Relaxed surfaces of Ga2TlN3 (Cmc21)

Miller indices refer to the conventional cell with roughly a = 10.1 Å, b = 5.8 Å, c = 5.4 Å. A slab's termination, or an adsorbate's site, needn't be the most stable one. Unless it was free, the lattice is the bulk crystal's, which may come from another functional.

A (100) slab (12 Ga, 18 N and 6 Tl atoms), relaxed in r2SCAN with the first 12 atoms held:
36
Lattice="5.4079 0 0 0 5.7865 0 0 0 27.7376" pbc="T T F"
Ga 5.403 0.938 12.222
Ga 2.699 4.849 12.222
N 3.452 0.854 12.37
N 0.749 4.933 12.37
N 0.749 2.039 13.64
N 3.452 3.747 13.64
Ga 2.699 1.956 13.789
Ga 5.403 3.831 13.789
Tl 0.02 1.026 15.516
N 3.165 1.186 15.516
N 0.461 4.6 15.516
Tl 2.724 4.76 15.516
N 0.772 2.027 7.343
N 3.476 3.759 7.343
Ga 2.599 2.14 7.479
Ga 5.303 3.647 7.479
N 3.456 0.857 8.603
N 0.752 4.929 8.603
Ga 5.406 0.919 8.692
Ga 2.702 4.867 8.692
N 0.447 1.686 10.48
Tl 2.712 1.876 10.52
Tl 0.008 3.91 10.52
N 3.151 4.1 10.48
Ga 2.694 1.952 17.237
Ga 5.398 3.834 17.237
N 0.74 2.039 17.39
N 3.444 3.748 17.39
N 3.442 0.845 18.674
N 0.738 4.942 18.674
Ga 5.387 0.944 18.84
Ga 2.683 4.843 18.84
Tl 2.538 1.967 20.448
Tl 5.242 3.819 20.448
N 0.39 1.681 20.6
N 3.094 4.105 20.6

A (110) slab (12 Ga, 18 N and 6 Tl atoms), relaxed in r2SCAN:
36
Lattice="5.4079 0 0 0 5.7955 0 0 0 27.7804" pbc="T T F"
N 0.789 5.542 7.216
N 3.15 3.44 7.308
Tl 5.299 3.575 7.312
Ga 2.572 5.204 7.511
N 3.481 0.602 8.682
Ga 0.024 0.541 8.798
Ga 2.704 2.379 8.856
N 0.762 2.312 9.036
N 0.47 5.213 10.366
N 3.463 3.137 10.527
Ga 0.01 3.32 10.537
Tl 2.74 5.274 10.552
Ga 2.716 2.476 12.199
N 0.764 2.644 12.2
Tl 0.042 0.511 12.281
N 3.183 0.6 12.432
N 3.468 3.5 13.679
Ga 0.01 3.411 13.824
Ga 2.714 5.273 13.956
N 0.764 5.184 14.101
N 0.479 2.288 15.348
Tl 2.746 2.378 15.5
N 3.468 0.245 15.58
Ga 0.012 0.412 15.582
Tl 0.036 3.41 17.228
Ga 2.714 5.365 17.244
N 0.759 5.547 17.254
N 3.173 3.471 17.414
N 3.466 0.577 18.744
Ga 0 0.51 18.924
Ga 2.728 2.348 18.983
N 0.777 2.287 19.099
Ga 5.276 3.481 20.27
Tl 2.595 5.109 20.469
N 0.446 5.244 20.473
N 3.493 3.142 20.564

A (310) slab (16 Ga, 24 N and 8 Tl atoms), relaxed in r2SCAN:
48
Lattice="5.4079 0 0 0 10.0278 0 0 0 24.2983" pbc="T T F"
N 0.395 3.984 7.159
N 0.771 7.727 7.243
Tl 2.537 4.094 7.386
N 0.786 0.84 7.609
Ga 2.543 7.632 7.642
Ga 2.592 0.789 7.744
Tl 0.021 5.912 8.148
Ga 0.038 9.221 8.147
N 3.502 9.199 8.065
Ga 0.032 2.444 8.253
N 3.492 2.326 8.401
N 3.205 6.015 8.372
N 0.77 2.714 10.094
N 0.47 9.013 10.11
Ga 2.712 2.578 10.226
Ga 2.701 5.831 10.296
Tl 2.721 9.14 10.324
N 0.767 5.85 10.425
N 3.48 4.188 10.955
Ga 0.025 4.197 11.083
Tl 0.055 0.9 11.184
Ga 0.025 7.464 11.178
N 3.195 1.045 11.31
N 3.478 7.304 11.309
N 0.491 3.964 12.988
N 0.774 7.733 12.99
Tl 2.759 4.109 13.114
Ga 2.729 7.572 13.12
Ga 2.729 0.812 13.215
N 0.776 0.821 13.343
N 3.471 9.187 13.873
Tl 0.017 5.897 13.974
Ga 5.405 9.205 14.003
Ga 0.008 2.43 14.072
N 3.474 2.295 14.204
N 3.174 6.023 14.188
N 0.788 2.682 15.898
N 0.501 9.021 15.926
Ga 2.736 2.565 16.046
N 0.798 5.838 16.233
Ga 2.742 5.815 16.151
Tl 2.725 9.124 16.151
Ga 5.296 4.22 16.555
N 3.49 4.169 16.689
Ga 5.247 7.404 16.657
Tl 5.241 0.915 16.912
N 3.099 1.025 17.139
N 3.475 7.31 17.055

A (010) slab (16 Ga, 24 N and 8 Tl atoms), relaxed in r2SCAN:
48
Lattice="5.4079 0 0 0 10.0434 0 0 0 24.2655" pbc="T T F"
N 3.48 1.899 7.222
N 3.48 8.145 7.222
N 3.121 5.022 7.513
Tl 5.258 5.022 7.518
Ga 5.242 1.701 7.634
Ga 5.242 8.343 7.634
Tl 2.735 0 7.935
N 0.524 0 8.043
Ga 2.727 3.305 8.246
Ga 2.727 6.738 8.246
N 0.783 3.16 8.383
N 0.783 6.884 8.383
N 3.476 3.153 10.099
N 3.476 6.891 10.099
Ga 0.011 3.302 10.229
Ga 0.011 6.741 10.229
Tl 0.005 0 10.352
N 3.174 0 10.368
N 0.496 5.022 10.951
Tl 2.759 5.022 11.08
Ga 2.734 1.709 11.156
Ga 2.734 8.334 11.156
N 0.781 1.876 11.288
N 0.781 8.168 11.288
N 3.485 1.876 12.978
N 3.485 8.168 12.978
Ga 0.03 1.709 13.109
Ga 0.03 8.334 13.109
Tl 0.055 5.022 13.186
N 3.2 5.022 13.314
N 0.47 0 13.898
Tl 2.709 0 13.914
Ga 2.715 3.302 14.037
Ga 2.715 6.741 14.037
N 0.772 3.153 14.166
N 0.772 6.891 14.166
N 3.487 3.16 15.883
N 3.487 6.884 15.883
Ga 0.023 3.305 16.02
Ga 0.023 6.738 16.02
N 3.228 0 16.223
Tl 0.031 0 16.331
Ga 2.538 1.701 16.631
Ga 2.538 8.343 16.631
Tl 2.554 5.022 16.748
N 0.417 5.022 16.753
N 0.776 1.899 17.043
N 0.776 8.145 17.043
